Relaxed surfaces of NbHfO4 (P21212)

Miller indices refer to the conventional cell with roughly a = 5.2 Å, b = 4.8 Å, c = 5.8 Å. A slab's termination, or an adsorbate's site, needn't be the most stable one. Unless it was free, the lattice is the bulk crystal's, which may come from another functional.

A (011) slab (6 Hf, 6 Nb and 24 O atoms, net moment 2 μB), relaxed in RPBE:
36
Lattice="5.3331 0 0 0 7.59 0 0 0 25.1391" pbc="T T F"
O 1.548 4.241 7.644
O 3.61 0.651 7.697
O 0.903 1.377 8.005
O 4.402 5.336 8.324
Nb 0.324 3.198 8.518
Hf 5.172 7.168 8.481
Nb 2.562 1.209 9.186
O 3.726 2.939 9.242
O 1.773 6.738 9.17
Hf 2.715 4.866 9.349
O 4.414 0.232 10.183
O 0.876 4.078 10.249
O 1.764 1.225 11.159
O 3.542 5.049 11.282
Nb 0.029 0.366 12.004
Hf 5.273 4.178 12.079
O 4.465 2.3 12.157
O 0.879 6.209 12.237
O 3.545 7.391 12.902
O 1.798 3.711 12.982
Hf 2.607 1.832 13.06
Nb 2.696 5.645 13.135
O 0.876 0.962 13.857
O 4.43 4.786 13.98
O 3.542 1.933 14.89
O 1.747 5.779 14.956
Hf 0.048 1.145 15.79
O 1.059 3.072 15.897
Nb 5.228 4.802 15.953
O 4.44 6.863 15.969
Nb 2.991 2.813 16.621
Hf 2.505 6.433 16.658
O 1.735 0.675 16.815
O 3.569 4.634 17.134
O 0.943 5.36 17.442
O 4.214 1.77 17.495

A (011) slab with H added as an adsorbate (1 H, 12 Hf, 12 Nb and 48 O atoms, net moment 5 μB), relaxed in RPBE with the first 36 atoms held:
73
Lattice="5.3331 7.59 0 -5.3331 7.59 0 0 0 25.1391" pbc="T T F"
O 1.547 4.24 6.394
O -1.723 8.241 6.447
O 3.61 8.241 6.447
O 1.547 11.83 6.394
O 0.903 1.377 6.755
O 0.903 8.967 6.755
O -0.931 5.336 7.074
O -0.931 12.926 7.074
Hf -0.161 7.167 7.232
Hf -0.161 14.757 7.232
Nb 0.324 3.198 7.268
Nb 0.324 10.788 7.268
O -3.56 6.737 7.92
O 1.773 6.737 7.92
Nb -2.771 8.799 7.936
Nb 2.562 8.799 7.936
O -1.607 2.938 7.993
O -1.607 10.528 7.993
Hf -2.619 4.866 8.099
Hf 2.715 4.866 8.099
O -0.919 7.822 8.933
O 4.414 7.822 8.933
O 0.876 4.077 8.999
O 0.876 11.667 8.999
O -3.57 8.815 9.909
O 1.764 8.815 9.909
O -1.791 5.049 10.032
O 3.542 5.049 10.032
Nb 0.029 0.366 10.754
Hf -0.06 4.178 10.829
Nb 0.029 7.956 10.754
Hf -0.06 11.768 10.829
O -0.868 2.3 10.907
O -0.868 9.89 10.907
O 0.879 6.209 10.987
O 0.879 13.799 10.987
O 1.791 3.684 11.727
O -1.79 7.388 11.666
O 3.568 7.414 11.696
O 1.8 11.286 11.723
Hf -2.734 9.412 11.789
Hf 2.601 9.402 11.752
Nb -2.619 5.627 11.886
Nb 2.682 5.645 11.933
O 0.9 8.539 12.628
O -4.465 8.562 12.628
O -0.905 4.817 12.699
O -0.896 12.377 12.733
O 1.709 5.695 13.627
O -1.801 9.552 13.648
O -3.634 5.771 13.67
O 3.582 9.633 13.661
Hf -0.004 8.697 14.501
Hf 0.106 1.069 14.584
O 0.98 10.633 14.628
Nb 0.223 5.01 14.66
O -0.88 6.848 14.735
Nb -0.209 12.415 14.707
O 0.965 3.088 14.818
O 4.408 6.854 14.82
Nb 2.828 10.2 15.313
Hf -2.813 6.26 15.37
Nb -2.344 10.432 15.38
O -1.707 4.39 15.526
O -3.562 8.134 15.53
O 1.707 8.336 15.592
O -1.839 12.256 15.925
Hf 2.775 6.681 16.143
O 1.012 5.638 16.249
O 4.143 9.204 16.198
O -1.128 9.394 16.24
O 0.972 12.835 16.182
H 3.223 6.926 17.913

A (011) slab with H added as an adsorbate (1 H, 12 Hf, 12 Nb and 48 O atoms, net moment 5 μB), relaxed in RPBE with the first 36 atoms held:
73
Lattice="5.3331 7.59 0 -5.3331 7.59 0 0 0 25.1391" pbc="T T F"
O 1.547 4.24 6.394
O -1.723 8.241 6.447
O 3.61 8.241 6.447
O 1.547 11.83 6.394
O 0.903 1.377 6.755
O 0.903 8.967 6.755
O -0.931 5.336 7.074
O -0.931 12.926 7.074
Hf -0.161 7.167 7.232
Hf -0.161 14.757 7.232
Nb 0.324 3.198 7.268
Nb 0.324 10.788 7.268
O -3.56 6.737 7.92
O 1.773 6.737 7.92
Nb -2.771 8.799 7.936
Nb 2.562 8.799 7.936
O -1.607 2.938 7.993
O -1.607 10.528 7.993
Hf -2.619 4.866 8.099
Hf 2.715 4.866 8.099
O -0.919 7.822 8.933
O 4.414 7.822 8.933
O 0.876 4.077 8.999
O 0.876 11.667 8.999
O -3.57 8.815 9.909
O 1.764 8.815 9.909
O -1.791 5.049 10.032
O 3.542 5.049 10.032
Nb 0.029 0.366 10.754
Hf -0.06 4.178 10.829
Nb 0.029 7.956 10.754
Hf -0.06 11.768 10.829
O -0.868 2.3 10.907
O -0.868 9.89 10.907
O 0.879 6.209 10.987
O 0.879 13.799 10.987
O -1.767 7.377 11.649
O 3.545 7.395 11.647
O 1.792 3.71 11.74
Hf 2.596 9.414 11.785
O 1.794 11.304 11.759
Nb -2.643 5.647 11.884
Nb 2.701 5.634 11.883
Hf -2.691 9.441 11.886
O -4.455 8.535 12.624
O 0.876 8.565 12.589
O -0.892 12.412 12.698
O -0.903 4.751 12.755
O 3.514 9.489 13.638
O 1.696 5.756 13.668
O -1.773 9.521 13.652
O -3.595 5.829 13.755
Hf 0.001 1.126 14.502
Hf -0.073 8.711 14.492
O 0.98 3.004 14.691
Nb -0.145 4.74 14.69
O -0.896 6.82 14.733
O 4.424 6.84 14.742
O 0.904 10.702 14.727
Nb -0.015 12.478 14.694
Hf 2.466 6.369 15.358
O 1.733 8.225 15.446
Nb 2.921 10.312 15.381
Hf -2.8 6.443 15.468
O -1.734 11.968 15.496
O -3.661 8.265 15.66
O -1.822 4.577 15.847
Nb -2.682 10.197 15.885
O 0.96 5.297 16.173
O -1.132 9.276 16.241
O 0.939 13.038 16.241
O -1.182 1.737 16.262
H -3.322 10.419 17.533

A (011) slab (12 Hf, 12 Nb and 48 O atoms, net moment 4 μB), relaxed in RPBE with the first 36 atoms held:
72
Lattice="5.3331 7.59 0 -5.3331 7.59 0 0 0 25.1391" pbc="T T F"
O 1.547 4.24 6.394
O -1.723 8.241 6.447
O 3.61 8.241 6.447
O 1.547 11.83 6.394
O 0.903 1.377 6.755
O 0.903 8.967 6.755
O -0.931 5.336 7.074
O -0.931 12.926 7.074
Hf -0.161 7.167 7.232
Hf -0.161 14.757 7.232
Nb 0.324 3.198 7.268
Nb 0.324 10.788 7.268
O -3.56 6.737 7.92
O 1.773 6.737 7.92
Nb -2.771 8.799 7.936
Nb 2.562 8.799 7.936
O -1.607 2.938 7.993
O -1.607 10.528 7.993
Hf -2.619 4.866 8.099
Hf 2.715 4.866 8.099
O -0.919 7.822 8.933
O 4.414 7.822 8.933
O 0.876 4.077 8.999
O 0.876 11.667 8.999
O -3.57 8.815 9.909
O 1.764 8.815 9.909
O -1.791 5.049 10.032
O 3.542 5.049 10.032
Nb 0.029 0.366 10.754
Hf -0.06 4.178 10.829
Nb 0.029 7.956 10.754
Hf -0.06 11.768 10.829
O -0.868 2.3 10.907
O -0.868 9.89 10.907
O 0.879 6.209 10.987
O 0.879 13.799 10.987
O 1.799 3.71 11.731
O -1.787 7.391 11.65
O 3.546 7.391 11.65
O 1.798 11.3 11.731
Hf -2.726 9.422 11.809
Hf 2.608 9.421 11.81
Nb -2.638 5.644 11.885
Nb 2.696 5.645 11.885
O -4.458 8.551 12.605
O 0.875 8.552 12.605
O -0.903 4.785 12.73
O -0.902 12.375 12.73
O -1.793 9.519 13.64
O 3.54 9.519 13.64
O -3.589 5.778 13.706
O 1.749 5.778 13.708
Hf 0.05 1.143 14.539
Hf 0.047 8.732 14.54
O 1.06 3.068 14.643
O 1.059 10.659 14.644
Nb -0.106 4.8 14.705
O -0.894 6.86 14.722
O 4.44 6.861 14.721
Nb -0.105 12.387 14.703
Hf -2.83 6.43 15.407
Hf 2.508 6.431 15.407
Nb -2.344 10.402 15.37
Nb 2.989 10.398 15.371
O -3.599 8.261 15.566
O 1.736 8.263 15.563
O -1.767 4.628 15.882
O -1.763 12.22 15.885
O -1.117 1.769 16.244
O 0.945 5.356 16.192
O -1.118 9.358 16.242
O 0.943 12.946 16.192

A (011) slab with N added as an adsorbate (12 Hf, 1 N, 12 Nb and 48 O atoms, net moment 5 μB), relaxed in RPBE with the first 36 atoms held:
73
Lattice="5.3331 7.59 0 -5.3331 7.59 0 0 0 25.1391" pbc="T T F"
O 1.547 4.24 6.394
O -1.723 8.241 6.447
O 3.61 8.241 6.447
O 1.547 11.83 6.394
O 0.903 1.377 6.755
O 0.903 8.967 6.755
O -0.931 5.336 7.074
O -0.931 12.926 7.074
Hf -0.161 7.167 7.232
Hf -0.161 14.757 7.232
Nb 0.324 3.198 7.268
Nb 0.324 10.788 7.268
O -3.56 6.737 7.92
O 1.773 6.737 7.92
Nb -2.771 8.799 7.936
Nb 2.562 8.799 7.936
O -1.607 2.938 7.993
O -1.607 10.528 7.993
Hf -2.619 4.866 8.099
Hf 2.715 4.866 8.099
O -0.919 7.822 8.933
O 4.414 7.822 8.933
O 0.876 4.077 8.999
O 0.876 11.667 8.999
O -3.57 8.815 9.909
O 1.764 8.815 9.909
O -1.791 5.049 10.032
O 3.542 5.049 10.032
Nb 0.029 0.366 10.754
Hf -0.06 4.178 10.829
Nb 0.029 7.956 10.754
Hf -0.06 11.768 10.829
O -0.868 2.3 10.907
O -0.868 9.89 10.907
O 0.879 6.209 10.987
O 0.879 13.799 10.987
O 3.569 7.376 11.629
O -1.777 7.395 11.661
O 1.796 3.717 11.756
Hf -2.753 9.413 11.794
O 1.79 11.316 11.758
Nb -2.634 5.634 11.887
Nb 2.689 5.645 11.887
Hf 2.647 9.447 11.875
O -4.44 8.549 12.545
O 0.874 8.547 12.613
O -0.887 4.799 12.715
O -0.888 12.356 12.731
O 3.559 9.511 13.599
O -3.651 5.756 13.713
O 1.692 5.827 13.739
O -1.807 9.567 13.676
Hf 0.025 8.656 14.492
Hf -0.221 1.132 14.6
O 0.825 3.099 14.699
Nb -0.086 4.825 14.713
O -0.919 6.825 14.698
O 4.389 6.782 14.682
Nb -0.053 12.398 14.657
O 0.755 10.643 14.789
Hf -2.839 6.388 15.403
Hf 2.521 6.377 15.442
O -3.614 8.245 15.435
Nb -2.55 10.099 15.426
O -1.753 4.478 15.597
O 1.649 8.197 15.612
O -1.814 12.028 15.592
O 0.921 5.38 16.21
Nb 2.558 10.173 16.2
O 0.895 13.03 16.173
O -1.066 1.581 16.308
O -1.208 9.215 16.251
N 2.04 10.376 17.791

A (011) slab (12 Hf, 12 Nb and 48 O atoms, net moment 8 μB), relaxed in RPBE with the first 36 atoms held:
72
Lattice="5.3331 7.59 0 -5.3331 7.59 0 0 0 25.1391" pbc="T T F"
O 1.547 4.24 6.394
O -1.723 8.241 6.447
O 3.61 8.241 6.447
O 1.547 11.83 6.394
O 0.903 1.377 6.755
O 0.903 8.967 6.755
O -0.931 5.336 7.074
O -0.931 12.926 7.074
Hf -0.161 7.167 7.232
Hf -0.161 14.757 7.232
Nb 0.324 3.198 7.268
Nb 0.324 10.788 7.268
O -3.56 6.737 7.92
O 1.773 6.737 7.92
Nb -2.771 8.799 7.936
Nb 2.562 8.799 7.936
O -1.607 2.938 7.993
O -1.607 10.528 7.993
Hf -2.619 4.866 8.099
Hf 2.715 4.866 8.099
O -0.919 7.822 8.933
O 4.414 7.822 8.933
O 0.876 4.077 8.999
O 0.876 11.667 8.999
O -3.57 8.815 9.909
O 1.764 8.815 9.909
O -1.791 5.049 10.032
O 3.542 5.049 10.032
Nb 0.029 0.366 10.754
Hf -0.06 4.178 10.829
Nb 0.029 7.956 10.754
Hf -0.06 11.768 10.829
O -0.868 2.3 10.907
O -0.868 9.89 10.907
O 0.879 6.209 10.987
O 0.879 13.799 10.987
O 1.786 3.689 11.747
O -1.778 7.406 11.677
O 3.556 7.407 11.677
O 1.786 11.28 11.747
Hf -2.731 9.406 11.78
Hf 2.606 9.407 11.783
Nb -2.633 5.632 11.868
Nb 2.7 5.633 11.867
O -4.45 8.544 12.625
O 0.883 8.543 12.623
O -0.897 4.78 12.724
O -0.9 12.368 12.728
O -3.628 5.753 13.705
O 1.715 5.754 13.706
O 3.523 9.547 13.696
O -1.809 9.552 13.693
Hf -0.008 1.058 14.512
Hf -0.008 8.644 14.507
Nb -0.01 4.851 14.639
Nb -0.017 12.431 14.637
O -0.897 6.808 14.737
O 4.441 6.805 14.742
O 0.878 10.601 14.743
O 0.879 3.012 14.752
Hf -2.816 6.319 15.414
Hf 2.521 6.327 15.418
O -3.614 8.198 15.536
O 1.711 8.196 15.538
Nb -2.534 10.138 15.454
Nb 2.792 10.134 15.462
O -1.809 4.423 15.565
O -1.813 12.018 15.584
O 0.969 5.362 16.241
O -1.148 9.224 16.249
O 0.968 12.944 16.239
O -1.148 1.633 16.252
